Relaxed surfaces of ZnGeLiKP4 (I-4)

Miller indices refer to the conventional cell with roughly a = 5.0 Å, c = 14.8 Å. A slab's termination, or an adsorbate's site, needn't be the most stable one. Unless it was free, the lattice is the bulk crystal's, which may come from another functional.

A (001) slab (2 Ge, 2 K, 2 Li, 8 P and 2 Zn atoms), relaxed in r2SCAN+rVV10 with the first 6 atoms held:
16
Lattice="5.1749 0 0 0 5.1749 0 0 0 27.2302" pbc="T T F"
Ge 0 0 11.24
Zn 2.587 2.587 11.24
P 1.799 0.768 12.531
P 3.376 4.407 12.531
Li 2.587 0 14.699
K 0 2.587 14.699
Li 0 2.587 7.736
K 2.587 0 8.127
P 4.416 1.807 9.934
P 0.759 3.368 9.934
P 3.328 0.807 16.806
P 1.847 4.368 16.806
Zn 0 0 18.036
Ge 2.587 2.587 18.167
P 0.719 1.811 19.322
P 4.456 3.364 19.322

A (105) slab (5 Ge, 5 K, 5 Li, 20 P and 5 Zn atoms), relaxed in r2SCAN+rVV10 with the first 14 atoms held:
40
Lattice="5.1749 0 0 -2.5874 14.6712 0 0 0 27.4429" pbc="T T F"
P 3.355 7.83 11.598
Ge 2.587 4.245 12.051
P 1.82 6.44 12.341
K 0 10.439 12.661
P 1.799 14.42 12.99
Zn 0 1.963 13.271
P -1.799 13.066 13.715
Li 2.587 8.158 13.881
P 3.355 3.267 14.038
Ge 0 14.352 14.491
P 1.82 1.877 14.782
K 0 5.876 15.102
P 1.799 9.857 15.431
Zn 2.587 12.071 15.712
K 3.18 6.049 8.03
P -0.936 9.031 8.097
P 0.657 7.701 8.817
Zn -0.456 11.177 8.938
P -2.217 12.683 9.04
Li -0.122 2.31 9.235
Ge 2.469 8.965 9.67
P 1.633 11.157 9.99
K 0.097 14.385 10.336
P 4.404 4.275 10.512
Zn 0.02 6.571 10.793
P 0.815 2.931 11.275
Li 2.697 12.663 11.452
P 3.35 8.479 16.152
Li 2.691 3.541 16.373
P 0.761 13.423 16.527
Ge -0.014 9.765 16.894
P -0.761 12.009 17.255
K 0.627 0.641 17.535
P 1.856 5.276 17.937
Zn 2.572 7.552 18.188
P 3.38 3.874 18.705
P 0.765 8.857 18.948
Ge -0.19 5.429 18.962
Li -0.1 11.063 19.397
P -0.778 7.489 19.678
